Relaxed structures: TaC on InP(110)

The contact is strained to fit the semiconductor's face, in one or more orientations, and the learned potential PET-MAD chose the terminations. DFT then relaxed each cell, with the semiconductor's middle held.

A periodic cell with two interfaces (C55In52P55Ta66), relaxed in r2SCAN:
228
Lattice="8.349 0 0 0 11.8072 0 3.2969 -4.6019 42.3269" pbc="T T T"
In 4.175 0 1.044
In 8.349 0 1.044
P 2.087 1.476 1.044
P 6.262 1.476 1.044
In 4.175 5.904 1.044
In 8.349 5.904 1.044
P 2.087 7.379 1.044
P 6.262 7.379 1.044
In 2.087 2.952 3.131
In 6.262 2.952 3.131
P 4.175 4.428 3.131
P 8.349 4.428 3.131
In 2.087 8.855 3.131
In 6.262 8.855 3.131
P 4.175 10.331 3.131
P 8.349 10.331 3.131
In 4.175 0 5.218
In 8.349 0 5.218
P 2.087 1.476 5.218
P 6.262 1.476 5.218
In 4.175 5.904 5.218
In 8.349 5.904 5.218
P 2.087 7.379 5.218
P 6.262 7.379 5.218
In 2.103 2.933 7.323
In 6.235 2.956 7.33
P 4.156 4.44 7.286
P 8.356 4.385 7.26
In 6.255 8.841 7.326
In 2.068 8.88 7.319
P 4.18 10.327 7.295
P 8.318 10.35 7.3
In 8.248 0.156 9.281
In 4.102 5.928 9.349
In 8.369 5.854 9.319
In 4.257 0.031 9.353
P 2.11 1.42 9.399
P 6.269 7.292 9.384
P 2.03 7.423 9.437
P 6.211 1.647 9.53
P 4.305 10.157 11.286
P 8.276 10.45 11.3
P 8.381 4.368 11.366
P 3.985 4.492 11.422
In 2.042 2.817 11.533
In 6.431 8.682 11.513
In 2.033 9.011 11.473
In 6.141 3.137 11.814
In 8.954 5.583 13.502
In 3.671 5.898 13.518
In 4.342 -0.863 13.621
In 8.033 -0.498 13.621
P 5.641 1.518 13.982
P 1.856 2.104 14.03
P 6.928 7.908 14.013
P 1.845 8.903 14.075
P 6.206 4.569 14.176
Ta 3.753 1.657 15.794
Ta 2.251 7.09 15.808
Ta 8.337 9.179 15.809
Ta 2.929 -1.587 15.912
Ta 6.038 -0.322 15.901
Ta 9.112 0.744 15.928
Ta 6.71 2.784 15.895
Ta 1.475 3.796 15.899
Ta 7.472 6.027 15.851
Ta 5.35 8.192 15.891
Ta 4.569 4.948 16.016
C 9.553 -1.123 17.034
C 4.24 -0.068 17.038
C 8.066 4.235 17.047
C 2.705 5.271 17.047
C 8.822 7.443 17.01
C 3.483 8.508 17.03
C 6.519 9.616 17.005
C 7.313 0.997 17.066
C 1.992 2.112 17.106
C 4.996 3.118 17.061
C 5.751 6.407 17.069
Ta 4.742 -1.838 18.314
Ta 7.774 -0.816 18.274
Ta 2.482 0.303 18.305
Ta 5.507 1.363 18.32
Ta 8.499 2.397 18.347
Ta 3.228 3.49 18.333
Ta 6.282 4.605 18.338
Ta 9.298 5.677 18.277
Ta 3.971 6.761 18.301
Ta 7.005 7.792 18.301
Ta 1.688 8.859 18.324
C 2.96 -1.505 19.604
C 6 -0.432 19.607
C 9.043 0.655 19.612
C 3.72 1.709 19.612
C 6.752 2.796 19.621
C 9.794 3.882 19.613
C 4.482 4.951 19.622
C 7.521 6.028 19.613
C 2.198 7.089 19.605
C 5.244 8.169 19.609
C 8.274 9.233 19.604
Ta 6.5 -2.219 20.927
Ta 9.518 -1.114 20.892
Ta 4.23 -0.055 20.932
Ta 7.267 1.011 20.936
Ta 1.961 2.11 20.943
Ta 4.985 3.15 20.927
Ta 8.02 4.235 20.918
Ta 2.706 5.328 20.923
Ta 5.731 6.373 20.931
Ta 8.771 7.455 20.92
Ta 3.464 8.534 20.924
C 4.704 -1.858 22.159
C 7.752 -0.789 22.163
C 2.437 0.288 22.167
C 5.465 1.366 22.168
C 8.499 2.436 22.172
C 3.203 3.519 22.164
C 6.237 4.595 22.168
C 9.259 5.658 22.165
C 3.952 6.745 22.173
C 6.988 7.794 22.168
C 10.023 8.873 22.163
Ta 2.93 -1.504 23.412
Ta 5.961 -0.437 23.386
Ta 8.994 0.632 23.418
Ta 3.685 1.722 23.425
Ta 6.71 2.79 23.397
Ta 9.75 3.854 23.403
Ta 4.423 4.922 23.397
Ta 7.488 6.026 23.42
Ta 2.171 7.056 23.436
Ta 5.199 8.167 23.412
Ta 8.229 9.228 23.399
C 6.455 -2.222 24.717
C 9.501 -1.15 24.716
C 4.175 -0.079 24.712
C 7.217 1.003 24.704
C 10.257 2.066 24.721
C 4.949 3.161 24.716
C 7.977 4.238 24.723
C 2.663 5.297 24.735
C 5.696 6.38 24.731
C 8.741 7.451 24.732
C 3.427 8.521 24.727
Ta 4.688 -1.847 26.019
Ta 7.726 -0.805 26.006
Ta 5.423 1.351 25.98
Ta 8.514 2.48 26.017
Ta 3.18 3.539 25.992
Ta 6.18 4.583 26.023
Ta 9.223 5.647 26.041
Ta 6.965 7.786 26.028
Ta 10.012 8.887 25.999
Ta 2.394 0.267 26.057
Ta 3.914 6.767 26.077
C 5.958 -0.443 27.233
C 6.708 2.814 27.233
C 9.733 3.837 27.246
C 8.238 -2.56 27.292
C 2.874 -1.497 27.302
C 8.988 0.643 27.286
C 3.621 1.695 27.286
C 4.386 4.959 27.297
C 7.469 6.048 27.291
C 2.149 7.077 27.338
C 5.167 8.146 27.325
Ta 7.124 1.024 28.302
Ta 6.37 -2.217 28.398
Ta 8.786 7.554 28.449
Ta 9.454 -1.166 28.501
Ta 4.244 -0.117 28.452
Ta 10.222 2.113 28.477
Ta 4.926 3.141 28.453
Ta 7.917 4.278 28.47
Ta 2.582 5.16 28.451
Ta 5.702 6.296 28.454
Ta 3.362 8.6 28.534
P 5.519 1.367 30.211
P 6.152 4.465 30.218
P 4.816 -1.951 30.258
P 9.788 -2.886 30.358
P 3.254 3.41 30.354
P 9.439 3.892 30.358
In 7.817 -0.117 30.706
In 3.794 6.78 30.732
In 2.768 0.533 30.791
In 7.173 7.183 30.811
In 5.198 -1.631 32.85
In 5.499 4.277 32.791
In 9.592 -2.078 32.927
In 9.557 4.481 32.905
P 3.406 5.784 32.99
P 7.482 5.947 33.015
P 7.505 -0.546 33.107
P 3.067 -0.272 33.121
P 5.403 2.776 34.916
P 9.518 2.849 34.926
P 5.357 -3.076 34.994
In 7.484 1.273 34.971
P 9.596 -3.246 35.148
In 3.252 1.376 35.05
In 3.365 7.202 35.077
In 7.43 7.282 35.12
In 5.384 -1.65 37.109
In 9.559 -1.65 37.109
P 3.297 -0.174 37.109
P 7.471 -0.174 37.109
In 5.384 4.254 37.109
In 9.559 4.254 37.109
P 3.297 5.729 37.109
P 7.471 5.729 37.109
P 5.384 -3.126 39.196
P 9.559 -3.126 39.196
In 3.297 1.302 39.196
In 7.471 1.302 39.196
P 5.384 2.778 39.196
P 9.559 2.778 39.196
In 3.297 7.205 39.196
In 7.471 7.205 39.196
In 5.384 -1.65 41.283
In 9.559 -1.65 41.283
P 3.297 -0.174 41.283
P 7.471 -0.174 41.283
In 5.384 4.254 41.283
In 9.559 4.254 41.283
P 3.297 5.729 41.283
P 7.471 5.729 41.283
